Relaxed structures: R-3m CuGaO2(11-20) on Ibam SiS2(110)

3 cells of CuGaO2(11-20) on 3 of SiS2(110), with [1-10-1] along [1-11]; the film is strained by +3.6% and +0.0% in the plane and −1.0% along its normal. The learned potential PET-MAD placed the film on the substrate, for up to three pairs of terminations. DFT then relaxed up to 6 Å on each side of the interface, with the rest of the substrate held and the rest of the film rigid, and the same atoms of each slab alone.

The interface (45 Cu, 45 Ga, 90 O, 48 S and 24 Si atoms), relaxed in r2SCAN+rVV10:
252
Lattice="2.7623 5.5059 0 -13.8113 5.5059 0 0 0 53.76" pbc="T T F"
S -5.527 2.63 6.86
S -0.003 2.63 6.86
S -8.29 8.136 6.86
S -8.291 4.526 8.092
S -2.766 4.526 8.092
S -11.053 10.031 8.092
Si -6.907 2.942 8.454
Si -4.148 2.942 8.456
Si -1.383 2.942 8.454
Si 1.377 2.941 8.456
Si -9.669 8.448 8.454
Si -6.91 8.447 8.456
S -2.764 1.352 8.794
S -11.051 6.858 8.794
S -5.526 6.858 8.794
S -5.528 3.262 10.048
S -0.003 3.262 10.048
S -8.29 8.768 10.048
S -8.287 5.273 11.733
S -2.762 5.273 11.733
S -11.049 10.779 11.733
S -2.762 1.712 12.876
S -11.049 7.218 12.876
S -5.525 7.218 12.876
Si -12.43 5.654 13.311
Si -9.668 5.654 13.311
Si -6.906 5.654 13.311
Si -4.143 5.654 13.311
Si -1.381 5.654 13.311
Si 1.381 5.654 13.311
S -5.524 4.09 13.745
S 0 4.09 13.745
S -8.287 9.596 13.745
S 0 0.529 14.889
S -8.287 6.035 14.889
S -2.762 6.035 14.889
S -2.762 2.446 16.543
S -11.049 7.952 16.543
S -5.525 7.952 16.543
S -5.524 4.391 17.686
S 0 4.391 17.686
S -8.287 9.897 17.686
Si -6.906 2.827 18.121
Si -4.143 2.827 18.121
Si -1.381 2.827 18.121
Si 1.381 2.827 18.121
Si -9.668 8.333 18.121
Si -6.906 8.333 18.121
S 0 1.263 18.556
S -8.287 6.769 18.556
S -2.762 6.769 18.556
S -2.761 3.214 19.696
S -11.049 8.721 19.699
S -5.524 8.696 19.705
S -5.473 4.931 21.423
S -10.963 5.22 21.36
S 0.052 5.252 21.376
S -0.009 1.669 22.535
S -8.067 6.947 22.688
S -2.84 6.912 22.751
Si -12.406 5.638 22.878
Si -6.86 5.223 23.024
Si -4.049 5.175 23.002
Si -1.317 5.439 22.998
Si -9.592 5.493 22.977
Si 1.434 5.547 22.971
S -2.541 3.709 23.238
S -10.938 9.513 23.295
S -8.387 3.784 23.383
S -11.023 6.193 24.419
S -5.438 5.121 24.625
S 0.063 5.778 24.602
O 0.5 2.746 26.399
O -3.108 3.481 26.439
O -3.154 6.452 26.42
O -9.554 4.603 26.513
O -13.256 5.284 26.455
O -6.818 7.174 26.475
Cu -4.518 2.213 26.574
Ga -1.298 3.121 26.624
Cu 1.913 4.018 26.576
Ga -11.399 4.972 26.61
Cu -8.185 5.887 26.618
Ga -4.995 6.781 26.605
Ga 0.535 1.267 27.763
Ga -3.126 4.974 27.773
Ga -6.806 8.636 27.794
O -1.388 1.711 27.925
O -1.199 4.536 27.918
O -5.06 5.382 27.926
O -11.336 6.381 27.914
O -4.87 8.192 27.921
O -8.749 9.064 27.918
Cu -6.337 4.022 28.008
Cu 0.088 5.876 28.022
Cu -10.053 7.734 27.993
Cu -4.506 2.209 29.34
O 0.642 2.644 29.329
O -3.222 3.606 29.34
Cu 1.93 4.039 29.335
O -13.357 5.436 29.343
O -3.028 6.317 29.338
Ga -1.289 3.125 29.399
O -9.48 4.487 29.361
Ga -11.42 4.961 29.394
Cu -8.193 5.881 29.366
Ga -4.966 6.797 29.395
O -6.905 7.274 29.353
Ga 0.554 1.29 30.786
O -1.399 1.767 30.823
Cu -6.347 4.042 30.829
O -1.174 4.484 30.822
Ga -3.128 4.961 30.789
O -5.08 5.438 30.822
Cu 0.095 5.878 30.83
O -11.306 6.321 30.82
Cu -10.038 7.715 30.828
O -4.854 8.155 30.823
Ga -6.812 8.632 30.795
O -8.769 9.109 30.823
Cu -4.511 2.211 32.27
O 0.661 2.651 32.268
Ga -1.285 3.125 32.269
O -3.235 3.603 32.268
Cu 1.935 4.046 32.27
O -9.467 4.486 32.268
Ga -11.413 4.961 32.269
O -13.363 5.439 32.268
Cu -8.194 5.882 32.27
O -3.022 6.322 32.268
Ga -4.968 6.796 32.269
O -6.918 7.274 32.268
Ga 0.556 1.29 33.733
O -1.393 1.768 33.733
Cu -6.352 4.046 33.735
O -1.181 4.486 33.733
Ga -3.127 4.961 33.733
O -5.076 5.439 33.733
Cu 0.093 5.882 33.735
O -11.309 6.322 33.733
Cu -10.035 7.717 33.735
O -4.864 8.157 33.733
Ga -6.81 8.631 33.733
O -8.759 9.109 33.733
Cu -4.511 2.211 35.2
O 0.661 2.651 35.197
Ga -1.285 3.125 35.198
O -3.235 3.603 35.198
Cu 1.935 4.046 35.2
O -9.467 4.486 35.197
Ga -11.413 4.961 35.198
O -13.363 5.439 35.198
Cu -8.194 5.882 35.2
O -3.022 6.322 35.197
Ga -4.968 6.796 35.198
O -6.918 7.274 35.198
Ga 0.556 1.29 36.663
O -1.393 1.768 36.663
Cu -6.352 4.046 36.665
O -1.181 4.486 36.662
Ga -3.127 4.961 36.663
O -5.076 5.439 36.663
Cu 0.093 5.882 36.665
O -11.309 6.322 36.662
Cu -10.035 7.717 36.665
O -4.864 8.157 36.662
Ga -6.81 8.631 36.663
O -8.759 9.109 36.663
Cu -4.511 2.211 38.129
O 0.661 2.651 38.127
Ga -1.285 3.125 38.128
O -3.235 3.603 38.127
Cu 1.935 4.046 38.129
O -9.467 4.486 38.127
Ga -11.413 4.961 38.128
O -13.363 5.439 38.127
Cu -8.194 5.882 38.129
O -3.022 6.322 38.127
Ga -4.968 6.796 38.128
O -6.918 7.274 38.127
Ga 0.556 1.29 39.592
O -1.393 1.768 39.592
Cu -6.352 4.046 39.594
O -1.181 4.486 39.592
Ga -3.127 4.961 39.592
O -5.076 5.439 39.592
Cu 0.093 5.882 39.594
O -11.309 6.322 39.592
Cu -10.035 7.717 39.594
O -4.864 8.157 39.592
Ga -6.81 8.631 39.592
O -8.759 9.109 39.592
Cu -4.511 2.211 41.059
O 0.661 2.651 41.056
Ga -1.285 3.125 41.057
O -3.235 3.603 41.057
Cu 1.935 4.046 41.059
O -9.467 4.486 41.056
Ga -11.413 4.961 41.057
O -13.363 5.439 41.057
Cu -8.194 5.882 41.059
O -3.022 6.322 41.056
Ga -4.968 6.796 41.057
O -6.918 7.274 41.057
Ga 0.556 1.291 42.542
O -1.398 1.766 42.501
Cu -6.348 4.042 42.503
O -1.174 4.487 42.5
Ga -3.127 4.962 42.542
O -5.081 5.436 42.501
Cu 0.097 5.877 42.503
O -11.303 6.322 42.5
Cu -10.031 7.713 42.503
O -4.857 8.157 42.5
Ga -6.81 8.632 42.542
O -8.764 9.107 42.501
Ga -1.286 3.127 43.928
Ga -11.414 4.963 43.928
Ga -4.968 6.798 43.928
Cu -4.507 2.208 43.976
O 0.646 2.652 43.986
O -3.218 3.601 43.986
Cu 1.939 4.043 43.976
O -9.482 4.487 43.986
O -13.346 5.436 43.986
Cu -8.19 5.878 43.976
O -3.037 6.323 43.986
O -6.901 7.271 43.986
Cu -6.35 4.043 45.323
Cu 0.095 5.879 45.323
Cu -10.033 7.714 45.323
O -1.369 1.706 45.404
O -1.204 4.546 45.403
O -5.052 5.377 45.404
O -11.332 6.381 45.403
O -4.887 8.217 45.403
O -8.735 9.047 45.404
Ga 0.555 1.291 45.569
Ga -3.128 4.962 45.569
Ga -6.811 8.633 45.569
Cu -4.509 2.208 46.746
Ga -1.287 3.126 46.701
Cu 1.936 4.043 46.746
Ga -11.415 4.961 46.701
Cu -8.192 5.878 46.746
Ga -4.97 6.797 46.701
O 0.524 2.784 46.893
O -3.097 3.468 46.892
O -9.605 4.619 46.893
O -13.225 5.303 46.892
O -3.159 6.455 46.893
O -6.78 7.139 46.892

The strained slab of R-3m CuGaO2(11-20) alone (45 Cu, 45 Ga and 90 O atoms), relaxed in r2SCAN+rVV10:
180
Lattice="2.7623 5.5059 0 -13.8113 5.5059 0 0 0 33.6" pbc="T T F"
O 0.521 2.784 6.565
O -3.087 3.467 6.565
O -9.607 4.619 6.565
O -13.215 5.302 6.565
O -3.162 6.454 6.565
O -6.77 7.137 6.565
Cu -4.505 2.207 6.722
Cu 1.94 4.043 6.722
Cu -8.188 5.878 6.722
Ga -1.283 3.125 6.775
Ga -11.411 4.96 6.775
Ga -4.966 6.795 6.775
Ga 0.559 1.29 7.902
Ga -3.124 4.96 7.902
Ga -6.807 8.631 7.902
O -1.367 1.706 8.064
Cu -6.346 4.042 8.144
O -1.196 4.544 8.064
O -5.051 5.376 8.064
Cu 0.099 5.878 8.144
O -11.325 6.379 8.064
Cu -10.029 7.713 8.144
O -4.88 8.214 8.063
O -8.734 9.047 8.064
Cu -4.505 2.208 9.479
O 0.651 2.649 9.475
Ga -1.282 3.125 9.542
O -3.216 3.602 9.475
Cu 1.941 4.043 9.479
O -9.477 4.484 9.475
Ga -11.41 4.96 9.542
O -13.344 5.437 9.475
Cu -8.188 5.878 9.479
O -3.031 6.319 9.475
Ga -4.965 6.795 9.542
O -6.898 7.272 9.475
Ga 0.56 1.29 10.926
Ga -3.123 4.96 10.926
Ga -6.806 8.631 10.926
O -1.393 1.765 10.96
Cu -6.346 4.042 10.97
O -1.171 4.485 10.96
O -5.077 5.436 10.96
Cu 0.1 5.878 10.97
O -11.299 6.32 10.96
Cu -10.029 7.713 10.97
O -4.854 8.155 10.96
O -8.76 9.106 10.96
Cu -4.506 2.21 12.408
O 0.665 2.65 12.406
Ga -1.28 3.124 12.406
O -3.23 3.602 12.406
Cu 1.939 4.045 12.408
O -9.463 4.485 12.406
Ga -11.409 4.96 12.406
O -13.358 5.438 12.406
Cu -8.189 5.881 12.408
O -3.018 6.321 12.406
Ga -4.964 6.795 12.406
O -6.913 7.273 12.406
Ga 0.561 1.289 13.871
O -1.389 1.767 13.871
Cu -6.348 4.045 13.873
O -1.176 4.485 13.87
Ga -3.122 4.96 13.871
O -5.072 5.438 13.871
Cu 0.098 5.881 13.873
O -11.305 6.321 13.87
Cu -10.031 7.716 13.873
O -4.859 8.156 13.87
Ga -6.805 8.63 13.871
O -8.755 9.108 13.871
Cu -4.506 2.21 15.338
O 0.665 2.65 15.335
Ga -1.28 3.124 15.336
O -3.23 3.602 15.336
Cu 1.939 4.045 15.338
O -9.463 4.485 15.335
Ga -11.409 4.96 15.336
O -13.358 5.438 15.336
Cu -8.189 5.881 15.338
O -3.018 6.321 15.335
Ga -4.964 6.795 15.336
O -6.913 7.273 15.336
Ga 0.561 1.289 16.801
O -1.389 1.767 16.8
Cu -6.348 4.045 16.802
O -1.176 4.485 16.8
Ga -3.122 4.96 16.801
O -5.072 5.438 16.8
Cu 0.098 5.881 16.802
O -11.305 6.321 16.8
Cu -10.031 7.716 16.802
O -4.859 8.156 16.8
Ga -6.805 8.63 16.801
O -8.755 9.108 16.8
Cu -4.506 2.21 18.267
O 0.665 2.65 18.265
Ga -1.28 3.124 18.266
O -3.23 3.602 18.265
Cu 1.939 4.045 18.267
O -9.463 4.485 18.265
Ga -11.409 4.96 18.266
O -13.358 5.438 18.265
Cu -8.189 5.881 18.267
O -3.018 6.321 18.265
Ga -4.964 6.795 18.266
O -6.913 7.273 18.265
Ga 0.561 1.289 19.73
O -1.389 1.767 19.73
Cu -6.348 4.045 19.732
O -1.176 4.485 19.73
Ga -3.122 4.96 19.73
O -5.072 5.438 19.73
Cu 0.098 5.881 19.732
O -11.305 6.321 19.73
Cu -10.031 7.716 19.732
O -4.859 8.156 19.73
Ga -6.805 8.63 19.73
O -8.755 9.108 19.73
Cu -4.506 2.21 21.197
O 0.665 2.65 21.194
Ga -1.28 3.124 21.195
O -3.23 3.602 21.195
Cu 1.939 4.045 21.197
O -9.463 4.485 21.194
Ga -11.409 4.96 21.195
O -13.358 5.438 21.195
Cu -8.189 5.881 21.197
O -3.018 6.321 21.194
Ga -4.964 6.795 21.195
O -6.913 7.273 21.195
O -1.393 1.765 22.639
Cu -6.344 4.041 22.641
O -1.17 4.486 22.638
O -5.076 5.436 22.639
Cu 0.102 5.876 22.641
O -11.298 6.321 22.638
Cu -10.027 7.712 22.641
O -4.853 8.156 22.638
O -8.759 9.106 22.639
Ga 0.56 1.29 22.68
Ga -3.123 4.961 22.68
Ga -6.806 8.631 22.68
Cu -4.502 2.207 24.114
O 0.651 2.651 24.124
Ga -1.281 3.126 24.066
O -3.213 3.6 24.124
Cu 1.943 4.042 24.114
O -9.477 4.486 24.124
Ga -11.409 4.962 24.066
O -13.341 5.435 24.124
Cu -8.185 5.877 24.114
O -3.032 6.322 24.124
Ga -4.964 6.797 24.066
O -6.896 7.27 24.124
O -1.364 1.705 25.541
Cu -6.345 4.043 25.461
O -1.199 4.545 25.541
O -5.047 5.376 25.541
Cu 0.1 5.878 25.461
O -11.328 6.38 25.541
Cu -10.028 7.713 25.461
O -4.882 8.216 25.541
O -8.73 9.046 25.541
Ga 0.56 1.29 25.707
Ga -3.123 4.961 25.707
Ga -6.806 8.632 25.707
Ga -1.282 3.125 26.839
Ga -11.411 4.96 26.839
Ga -4.965 6.796 26.839
Cu -4.504 2.207 26.884
Cu 1.941 4.042 26.884
Cu -8.187 5.877 26.884
O 0.528 2.783 27.031
O -3.092 3.467 27.03
O -9.6 4.618 27.031
O -13.22 5.302 27.03
O -3.155 6.453 27.031
O -6.775 7.138 27.03
